Relaxed surfaces of MnW2B4 (Immm)

Miller indices refer to the conventional cell with roughly a = 3.1 Å, b = 3.1 Å, c = 13.7 Å. A slab's termination, or an adsorbate's site, needn't be the most stable one. Unless it was free, the lattice is the bulk crystal's, which may come from another functional.

A (112) slab (40 B, 10 Mn and 20 W atoms), relaxed in r2SCAN:
70
Lattice="8.3754 0 0 -3.7953 7.5512 0 0 0 24.1092" pbc="T T F"
B 7.043 2.163 7.424
B 0.958 5.939 7.424
B 1.853 1.452 7.706
B 4.143 5.228 7.706
W 5.501 0.526 7.773
B 0.411 2.325 7.836
W -0.584 4.302 7.773
B 2.701 6.101 7.836
Mn 0.03 0.036 7.949
Mn 2.32 3.811 7.949
B 3.527 1.769 8.029
B -2.558 5.545 8.029
W 5.18 3.353 8.185
W -0.905 7.129 8.185
B 0.531 3.489 9.465
B 2.821 7.264 9.465
W 7.21 1.949 9.734
B 3.536 2.923 9.685
W 1.125 5.725 9.734
B -2.549 6.698 9.685
Mn 1.714 1.481 10.037
Mn 4.004 5.257 10.037
B 8.227 -0.001 10.234
W 4.59 0.997 10.187
B 2.142 3.775 10.234
W -1.495 4.772 10.187
B 5.205 3.21 10.409
B -0.881 6.985 10.409
B -0.106 1.205 11.603
B 2.184 4.981 11.603
B 2.938 0.628 11.786
W 0.48 3.438 11.786
B 5.228 4.403 11.786
W 2.77 7.213 11.786
Mn 3.377 2.943 12.055
Mn -2.709 6.718 12.055
B 1.526 1.482 12.323
W 6.273 2.448 12.324
B 3.816 5.258 12.323
W 0.188 6.223 12.324
B 4.569 0.905 12.507
B -1.516 4.68 12.507
B 1.549 2.676 13.7
B 3.839 6.452 13.7
W -0.126 1.113 13.922
B 4.612 2.111 13.876
W 2.164 4.889 13.922
B -1.473 5.886 13.876
Mn 2.749 0.629 14.073
Mn 5.039 4.405 14.073
W 5.629 0.161 14.375
B 3.217 2.963 14.424
W -0.456 3.936 14.375
B -2.868 6.738 14.424
B 6.222 2.397 14.644
B 0.137 6.172 14.644
W 1.573 2.533 15.924
W 3.863 6.308 15.924
B 0.936 0.341 16.08
B 3.226 4.116 16.08
Mn 4.434 2.074 16.16
Mn -1.651 5.85 16.16
W 7.338 1.583 16.336
B 6.342 3.56 16.273
W 1.252 5.359 16.336
B 0.257 7.336 16.273
B 2.611 0.658 16.404
B 4.901 4.433 16.404
B -0.29 3.722 16.685
B 2 7.498 16.685
